Relaxed structures: R-3 CaPtF6(11-20) on Pm-3m BaSnO3(100)

2 cells of CaPtF6(11-20) on 5 of BaSnO3(100), with [1-10-1] along [011]; the film is strained by +1.1% and −3.8% in the plane and +0.7% along its normal. The learned potential PET-MAD placed the film on the substrate, for up to three pairs of terminations. DFT then relaxed up to 6 Å on each side of the interface, with the rest of the substrate held and the rest of the film rigid, and the same atoms of each slab alone.

The interface (25 Ba, 16 Ca, 96 F, 75 O, 16 Pt and 25 Sn atoms), relaxed in r2SCAN+rVV10:
253
Lattice="4.1233 4.1233 0 -12.3698 8.2465 0 0 0 56" pbc="T T F"
O -0.001 2.059 7.541
O -6.182 4.121 7.541
O -2.059 4.122 7.541
O 2.064 4.122 7.541
O -8.248 6.182 7.541
O -4.124 6.182 7.541
O -0.001 6.182 7.541
O -10.306 8.245 7.541
O -6.182 8.245 7.541
O -8.248 10.306 7.541
Sn -2.063 2.06 7.559
Sn 2.06 2.06 7.559
Sn -6.187 6.184 7.559
Sn -2.063 6.184 7.559
Sn -6.187 10.307 7.559
Ba -4.125 4.12 9.532
Ba -0.002 4.12 9.532
Ba 4.122 4.12 9.532
Ba -8.248 8.243 9.532
Ba -4.125 8.243 9.532
O -2.062 2.061 9.586
O 2.062 2.061 9.586
O -6.185 6.184 9.586
O -2.062 6.184 9.586
O -6.185 10.307 9.586
Sn -2.061 2.06 11.647
O 0.001 2.061 11.642
O -6.183 4.122 11.642
O -2.059 4.122 11.642
O 2.064 4.122 11.642
O -8.246 6.184 11.642
Sn -6.184 6.183 11.647
O -4.123 6.185 11.642
Sn -2.061 6.183 11.647
O 0.001 6.184 11.642
O -10.306 8.245 11.642
O -6.183 8.245 11.642
Sn -10.307 10.306 11.647
O -8.246 10.308 11.642
Sn -6.184 10.306 11.647
Ba 0 0 13.702
O -2.062 2.062 13.702
O 2.062 2.062 13.702
Ba -4.123 4.123 13.702
Ba 0 4.123 13.702
O -6.185 6.185 13.702
O -2.062 6.185 13.702
Ba -8.246 8.246 13.702
Ba -4.123 8.246 13.702
O -6.185 10.308 13.702
Sn -2.062 2.062 15.764
O 0 2.062 15.764
Sn 2.062 2.062 15.764
O -6.185 4.123 15.764
O -2.062 4.123 15.764
O 2.062 4.123 15.764
O -8.247 6.185 15.764
Sn -6.185 6.185 15.764
O -4.123 6.185 15.764
Sn -2.062 6.185 15.764
O 0 6.185 15.764
O -10.308 8.246 15.764
O -6.185 8.246 15.764
O -8.246 10.308 15.764
Sn -6.185 10.308 15.764
Ba 0 0 17.825
O -2.062 2.062 17.825
O 2.062 2.062 17.825
Ba -4.123 4.123 17.825
Ba 0 4.123 17.825
O -6.185 6.185 17.825
O -2.062 6.185 17.825
Ba -8.246 8.246 17.825
Ba -4.123 8.246 17.825
O -6.185 10.308 17.825
Sn -2.062 2.062 19.887
O 0 2.062 19.887
Sn 2.062 2.062 19.887
O -6.185 4.123 19.887
O -2.062 4.123 19.887
O 2.062 4.123 19.887
O -8.247 6.185 19.887
Sn -6.185 6.185 19.887
O -4.123 6.185 19.887
Sn -2.062 6.185 19.887
O 0 6.185 19.887
O -10.308 8.246 19.887
O -6.185 8.246 19.887
O -8.246 10.308 19.887
Sn -6.185 10.308 19.887
O -2.082 2.088 21.927
Ba -4.127 4.128 21.936
Ba 0 4.123 21.939
Ba -12.366 8.247 21.931
Ba -8.244 8.251 21.943
Ba -4.12 8.252 21.936
O -10.29 10.296 21.923
O -6.206 6.216 21.961
O -2.083 6.207 21.953
O -6.134 10.26 21.972
O 0.006 2.068 23.919
O 2.078 4.119 23.898
O -10.302 8.259 23.946
Sn -2.048 2.048 23.982
Sn 2.05 2.081 23.995
O -2.072 4.125 24.003
O -6.201 4.163 24.012
O -4.148 6.214 24.002
Sn -2.069 6.19 24.018
O -0.007 6.187 23.987
O -8.244 10.299 23.973
Sn -6.186 10.325 24.042
O -8.202 6.195 24.127
Sn -6.166 6.192 24.067
O -6.159 8.23 24.136
Ba -4.058 4.027 25.95
Ba -0.006 0.024 25.978
O -2.003 1.941 25.976
O 2.037 2.091 26.022
O -2.146 6.274 26.013
Ba -8.361 8.346 25.991
Ba -4.097 8.281 25.969
O -6.197 10.411 26.042
Ba -0.008 4.147 26.058
O -6.029 6.079 26.388
F -2.115 4.069 27.853
F -0.081 6.246 27.981
F -6.413 8.37 28.151
F -8.076 10.946 28.527
Ca -5.731 6.183 28.633
F -9.141 8.307 28.668
F -1.709 1.48 28.932
Pt -2.964 2.972 29.182
F -4.248 4.467 29.269
Pt -7.631 9.236 29.425
F -7.34 5.137 29.751
F 0.919 3.121 30.176
Ca 3.059 3.85 30.187
F -6.114 10.181 30.18
F -1.74 3.847 30.414
F -4.848 7.34 30.489
F -7.438 7.629 30.488
F 0.361 6.035 30.618
F -2.304 7.033 30.693
F -8.869 9.873 30.776
F -11.292 8.727 30.951
F -1.139 1.48 31.534
Pt -3.493 8.345 31.456
Ca -9.495 7.541 31.684
Pt 0.617 2.24 31.897
Ca -1.348 5.411 31.874
F -4.641 9.667 32.297
F 2.359 3.115 32.384
F -6.216 5.217 32.39
F -0.021 3.876 32.793
F -3.301 4.589 32.752
F -7.312 10.814 32.796
F -3.814 7.325 33.075
F -6.846 8.129 33.324
F -2.683 1.979 33.368
F -9.304 8.884 33.519
F 0.398 1.321 33.577
F -1.087 6.864 33.569
Pt -3.548 3.425 34.278
Ca 2.638 4.455 34.278
Ca -5.608 6.517 34.278
Pt -7.671 9.61 34.278
F -1.898 4.138 35.029
F -6.021 10.323 35.029
F -4.425 4.877 35.218
F -8.548 11.062 35.218
F 0.841 3.555 35.292
F -7.405 5.617 35.292
F 0.31 6.388 35.816
F -7.936 8.449 35.816
F -2.672 7.125 35.889
F -10.919 9.187 35.889
F -1.076 1.684 36.08
F -5.199 7.868 36.08
Pt 0.576 2.394 36.829
Ca -1.485 5.486 36.83
Ca -9.732 7.548 36.83
Pt -3.548 8.579 36.829
F 2.226 3.107 37.58
F -6.021 5.169 37.58
F -0.302 3.847 37.769
F -3.282 4.586 37.844
F -8.548 5.908 37.769
F -7.405 10.771 37.844
F 0.31 1.234 38.367
F -2.672 1.971 38.44
F -3.813 7.419 38.367
F -6.796 8.156 38.44
F -1.076 6.838 38.631
F -9.322 8.899 38.631
Pt -3.548 3.425 39.38
Ca 2.638 4.455 39.381
Ca -5.608 6.517 39.381
Pt -7.671 9.61 39.38
F -1.898 4.138 40.131
F -6.021 10.323 40.131
F -4.425 4.877 40.32
F -8.548 11.062 40.32
F 0.841 3.555 40.395
F -7.405 5.617 40.395
F 0.31 6.388 40.918
F -7.936 8.449 40.918
F -2.672 7.125 40.991
F -10.919 9.187 40.991
F -1.076 1.684 41.182
F -5.199 7.868 41.182
Pt 0.576 2.394 41.931
Ca -1.485 5.486 41.932
Ca -9.732 7.548 41.932
Pt -3.548 8.579 41.931
F 2.226 3.107 42.682
F -6.021 5.169 42.682
F -0.313 3.833 42.88
F -8.559 5.895 42.88
F -3.231 4.541 43.036
F -7.354 10.726 43.036
F 0.327 1.199 43.442
F -3.796 7.384 43.442
F -2.572 1.945 43.612
F -6.695 8.13 43.612
F -0.948 6.767 43.721
F -9.194 8.828 43.721
Ca 2.665 4.363 44.516
Ca -5.581 6.425 44.516
Pt -3.478 3.37 44.55
Pt -7.602 9.555 44.55
F -1.869 4.098 45.361
F -5.992 10.282 45.361
F -4.336 4.834 45.486
F -8.459 11.019 45.486
F 0.832 3.622 45.674
F -7.415 5.684 45.674
F -2.295 7.159 45.901
F -10.542 9.221 45.901
F 0.384 6.351 46.119
F -7.863 8.413 46.119
F -0.85 1.501 46.228
F -4.973 7.686 46.228
Pt 0.818 2.201 47.005
Pt -3.305 8.386 47.005
Ca -1.424 5.406 47.066
Ca -9.671 7.468 47.066
F 2.419 2.881 47.779
F -5.828 4.943 47.779
F -0.278 3.528 47.992
F -4.401 9.713 47.992
F -3.103 6.843 48.209
F -11.35 8.904 48.209

The strained slab of R-3 CaPtF6(11-20) alone (16 Ca, 96 F and 16 Pt atoms), relaxed in r2SCAN+rVV10:
128
Lattice="4.1233 4.1233 0 -12.3698 8.2465 0 0 0 34.56" pbc="T T F"
F -3.454 4.778 6.948
F -6.911 8.761 7.546
F -8.128 11.582 7.571
F -1.203 7.145 7.763
F -2.676 2.229 7.862
F -9.617 9.401 7.887
Pt -3.737 3.744 8.515
Ca 2.558 4.625 8.684
Pt -7.978 9.981 8.665
Ca -6.096 7.008 8.79
F -4.792 5.269 9.151
F -2.098 4.48 9.343
F -6.283 10.587 9.463
F -7.69 5.727 9.607
F 0.712 3.78 9.663
F -7.957 8.4 9.843
F -8.97 11.121 9.867
F 0.109 6.784 10.154
F -11.075 9.355 10.218
F -2.835 7.328 10.275
F -1.169 1.862 10.38
F -5.345 8.011 10.569
Ca -1.55 5.681 11.099
Pt 0.449 2.574 11.176
Ca -9.812 7.766 11.161
Pt -3.685 8.767 11.225
F -6.156 5.42 11.866
F 2.055 3.281 11.991
F -0.446 3.995 12.117
F -8.688 6.107 12.142
F -7.458 10.909 12.228
F -3.348 4.763 12.254
F 0.221 1.361 12.661
F -2.695 2.112 12.811
F -3.854 7.656 12.79
F -6.838 8.293 12.802
F -1.114 6.961 12.984
F -9.36 9.029 12.977
Pt -3.599 3.546 13.747
Ca 2.587 4.576 13.747
Ca -5.66 6.638 13.747
Pt -7.722 9.731 13.747
F -1.949 4.259 14.498
F -6.072 10.444 14.498
F -4.476 4.998 14.687
F -8.6 11.183 14.687
F 0.79 3.676 14.761
F -7.457 5.737 14.761
F 0.259 6.509 15.285
F -7.988 8.57 15.285
F -2.724 7.246 15.357
F -10.97 9.307 15.357
F -1.127 1.804 15.549
F -5.25 7.989 15.549
Pt 0.524 2.515 16.298
Ca -1.536 5.607 16.298
Ca -9.783 7.669 16.298
Pt -3.599 8.7 16.298
F 2.174 3.228 17.049
F -6.072 5.29 17.049
F -0.353 3.967 17.238
F -8.6 6.029 17.238
F -3.333 4.707 17.312
F -7.457 10.892 17.312
F 0.259 1.355 17.836
F -3.864 7.54 17.836
F -2.724 2.092 17.908
F -6.847 8.277 17.908
F -1.127 6.959 18.1
F -9.373 9.02 18.1
Pt -3.599 3.546 18.849
Ca 2.587 4.576 18.849
Ca -5.66 6.638 18.849
Pt -7.722 9.731 18.849
F -1.949 4.259 19.6
F -6.072 10.444 19.6
F -4.476 4.998 19.789
F -8.6 11.183 19.789
F 0.79 3.676 19.863
F -7.457 5.737 19.863
F 0.259 6.509 20.387
F -7.988 8.57 20.387
F -2.724 7.246 20.459
F -10.97 9.307 20.459
F -1.127 1.804 20.651
F -5.25 7.989 20.651
Pt 0.524 2.515 21.4
Ca -1.536 5.607 21.401
Ca -9.783 7.669 21.401
Pt -3.599 8.7 21.4
F 2.174 3.228 22.151
F -6.072 5.29 22.151
F -0.364 3.955 22.349
F -8.61 6.016 22.349
F -3.282 4.662 22.505
F -7.405 10.847 22.505
F 0.276 1.32 22.91
F -3.847 7.505 22.91
F -2.623 2.066 23.081
F -6.747 8.251 23.081
F -0.999 6.888 23.19
F -9.245 8.949 23.19
Pt -3.53 3.491 24.019
Ca 2.614 4.484 23.984
Ca -5.633 6.546 23.984
Pt -7.653 9.676 24.019
F -1.92 4.218 24.83
F -6.043 10.403 24.83
F -4.387 4.955 24.955
F -8.51 11.14 24.955
F 0.78 3.743 25.142
F -7.466 5.805 25.142
F -2.347 7.28 25.37
F -10.593 9.342 25.37
F 0.332 6.472 25.588
F -7.914 8.534 25.588
F -0.901 1.622 25.697
F -5.024 7.807 25.697
Pt 0.767 2.322 26.474
Ca -1.475 5.527 26.535
Ca -9.722 7.589 26.535
Pt -3.356 8.507 26.474
F 2.368 3.002 27.248
F -5.879 5.064 27.248
F -0.329 3.649 27.46
F -4.452 9.834 27.46
F -3.154 6.964 27.678
F -11.401 9.025 27.678

The interface (25 Ba, 16 Ca, 96 F, 75 O, 16 Pt and 25 Sn atoms), relaxed in r2SCAN+rVV10:
253
Lattice="4.1233 4.1233 0 -12.3698 8.2465 0 0 0 53.76" pbc="T T F"
O -2.065 2.06 6.589
O 2.059 2.06 6.589
O -6.188 6.183 6.589
O -2.065 6.183 6.589
O -6.188 10.307 6.589
Ba -4.122 4.122 6.713
Ba 0.001 4.122 6.713
Ba -12.368 8.245 6.713
Ba -8.245 8.245 6.713
Ba -4.122 8.245 6.713
Sn -2.063 2.059 8.628
O 0 2.06 8.649
Sn 2.061 2.059 8.628
O -2.061 4.122 8.649
O 2.062 4.122 8.649
O -8.246 6.183 8.649
Sn -6.186 6.183 8.628
O -4.123 6.183 8.649
Sn -2.063 6.183 8.628
O 0 6.183 8.649
O -10.308 8.245 8.649
O -6.184 8.245 8.649
O -2.061 8.245 8.649
O -8.247 10.306 8.649
Sn -6.186 10.306 8.628
O -2.063 2.062 10.698
O 2.061 2.062 10.698
Ba -4.126 4.12 10.727
Ba -0.003 4.12 10.727
Ba 4.121 4.12 10.727
O -6.186 6.185 10.698
O -2.063 6.185 10.698
Ba -8.249 8.244 10.727
Ba -4.126 8.244 10.727
O -6.186 10.309 10.698
Sn -2.062 2.062 12.762
O 0 2.062 12.762
Sn 2.062 2.062 12.762
O -6.185 4.123 12.762
O -2.062 4.123 12.762
O 2.062 4.123 12.762
O -8.247 6.185 12.762
Sn -6.185 6.185 12.762
O -4.123 6.185 12.762
Sn -2.062 6.185 12.762
O 0 6.185 12.762
O -10.308 8.246 12.762
O -6.185 8.246 12.762
O -8.246 10.308 12.762
Sn -6.185 10.308 12.762
Ba 0 0 14.823
O -2.062 2.062 14.823
O 2.062 2.062 14.823
Ba -4.123 4.123 14.823
Ba 0 4.123 14.823
O -6.185 6.185 14.823
O -2.062 6.185 14.823
Ba -8.246 8.246 14.823
Ba -4.123 8.246 14.823
O -6.185 10.308 14.823
Sn -2.062 2.062 16.885
O 0 2.062 16.885
Sn 2.062 2.062 16.885
O -6.185 4.123 16.885
O -2.062 4.123 16.885
O 2.062 4.123 16.885
O -8.247 6.185 16.885
Sn -6.185 6.185 16.885
O -4.123 6.185 16.885
Sn -2.062 6.185 16.885
O 0 6.185 16.885
O -10.308 8.246 16.885
O -6.185 8.246 16.885
O -8.246 10.308 16.885
Sn -6.185 10.308 16.885
Ba 0 0 18.947
O -2.062 2.062 18.947
O 2.062 2.062 18.947
Ba -4.123 4.123 18.947
Ba 0 4.123 18.947
O -6.185 6.185 18.947
O -2.062 6.185 18.947
Ba -8.246 8.246 18.947
Ba -4.123 8.246 18.947
O -6.185 10.308 18.947
O 0.002 6.169 20.932
O -10.313 8.25 20.945
Sn -2.079 2.057 21.015
O -6.178 4.124 21.015
O -2.07 4.115 20.981
O -8.248 6.19 20.974
Sn -6.186 6.191 20.994
Sn -2.046 6.178 21
O -6.186 8.264 21.008
Sn -10.307 10.294 21.009
O -8.241 10.309 21.01
Sn -6.18 10.325 20.991
O -0.011 2.053 21.075
O 2.071 4.106 21.056
O -4.115 6.198 21.058
O -6.276 6.252 23.032
O -2.211 2.085 23.091
Ba -4.104 4.118 23.092
Ba -0.024 4.088 23.119
Ba 4.096 4.113 23.092
O -1.905 6.125 23.052
Ba -8.215 8.27 23.081
Ba -4.121 8.258 23.064
O -10.24 10.154 23.08
O -6.154 10.438 23.067
O 2.052 4.085 24.908
O -4.102 6.175 24.913
O -2.101 8.27 24.861
O -0.012 1.999 24.966
Sn -6.154 6.188 25.041
O -6.13 8.298 25.026
Sn -2.053 2.023 25.14
Sn 2.031 2.054 25.104
O -2.086 4.097 25.115
Sn -2.085 6.204 25.062
Sn -6.16 10.323 25.082
O -8.238 6.473 25.305
O -8.2 10.118 25.262
O -0.059 6.18 25.549
O -10.227 8.238 25.481
F -6.085 6.601 27.054
Ca -8.408 8.191 27.173
F -10.031 10.472 27.175
F 2.084 5.46 27.278
F -3.879 8.683 27.395
F -5.512 3.761 27.514
F -0.016 3.788 27.571
Ca -0.169 6.15 27.998
Pt 1.773 3.745 28.306
Pt -6.496 5.214 28.373
F -10.089 7.462 28.758
F 3.582 3.905 28.959
F -7.792 9.626 28.997
F -2.037 5.423 29.054
F -7.477 6.732 29.05
F -4.876 5.885 29.224
F -5.361 8.978 29.401
F 1.435 2.289 29.51
F 1.171 5.068 29.543
F -1.245 2.928 29.693
F -3.869 3.458 29.711
F -2.696 8.097 29.797
Pt -6.428 10.351 30.208
Pt -2.338 4.253 30.579
Ca -0.253 1.202 30.683
Ca -4.569 7.396 30.77
F -7.477 11.684 31.163
F -0.76 4.989 31.428
F -9.158 6.917 31.39
F -3.367 5.605 31.506
F -6.833 9.057 31.63
F 2.145 4.261 31.735
F -6.265 6.322 31.719
F -2.585 3.018 32.063
F -5.478 3.672 32.282
F -9.632 9.838 32.264
F 0.219 2.385 32.507
F -3.92 8.562 32.557
Pt 1.89 3.052 33.215
Pt -6.356 5.114 33.215
Ca -0.171 6.144 33.216
Ca -8.417 8.206 33.216
F 3.54 3.765 33.966
F -4.707 5.827 33.966
F 1.012 4.504 34.155
F -1.968 5.244 34.23
F -7.234 6.566 34.155
F -10.214 7.305 34.23
F 1.625 1.892 34.753
F -1.358 2.629 34.826
F -2.499 8.076 34.753
F -5.481 8.814 34.826
F -3.885 3.372 35.017
F -8.008 9.557 35.017
Ca -0.171 0.99 35.767
Pt -2.233 4.083 35.766
Ca -4.294 7.175 35.767
Pt -6.356 10.268 35.766
F -0.583 4.796 36.517
F -8.83 6.858 36.517
F -3.111 5.535 36.706
F -11.357 7.597 36.706
F 2.155 4.213 36.781
F -6.091 6.274 36.781
F -2.499 2.922 37.304
F -6.622 9.107 37.304
F -5.481 3.659 37.377
F -9.605 9.844 37.377
F 0.239 2.341 37.568
F -3.885 8.526 37.568
Pt 1.89 3.052 38.318
Pt -6.356 5.114 38.318
Ca -0.171 6.144 38.318
Ca -8.417 8.206 38.318
F 3.54 3.765 39.068
F -4.707 5.827 39.068
F 1.012 4.504 39.258
F -1.968 5.244 39.332
F -7.234 6.566 39.258
F -10.214 7.305 39.332
F 1.625 1.892 39.855
F -1.358 2.629 39.928
F -2.499 8.076 39.855
F -5.481 8.814 39.928
F -3.885 3.372 40.119
F -8.008 9.557 40.119
Ca -0.171 0.99 40.869
Pt -2.233 4.083 40.868
Ca -4.294 7.175 40.869
Pt -6.356 10.268 40.868
F -0.583 4.796 41.619
F -8.83 6.858 41.619
F -3.122 5.522 41.817
F -11.368 7.584 41.817
F 2.207 4.168 41.973
F -6.04 6.229 41.973
F -2.482 2.888 42.379
F -6.605 9.073 42.379
F -5.381 3.634 42.549
F -9.504 9.818 42.549
F 0.367 2.27 42.658
F -3.757 8.455 42.658
Pt 1.959 2.998 43.487
Pt -6.287 5.059 43.487
Ca -0.144 6.052 43.452
Ca -8.39 8.114 43.452
F 3.569 3.725 44.298
F -4.678 5.786 44.298
F 1.102 4.461 44.423
F -7.145 6.523 44.423
F -1.977 5.311 44.611
F -10.224 7.372 44.611
F -0.981 2.663 44.838
F -5.104 8.848 44.838
F 1.698 1.855 45.056
F -2.425 8.04 45.056
F -3.659 3.19 45.165
F -7.782 9.375 45.165
Pt -1.991 3.89 45.942
Pt -6.114 10.075 45.942
Ca -0.11 0.91 46.003
Ca -4.233 7.095 46.003
F -0.39 4.57 46.716
F -8.637 6.632 46.716
F -3.087 5.217 46.929
F -7.21 11.402 46.929
F -1.789 2.346 47.146
F -5.912 8.531 47.146
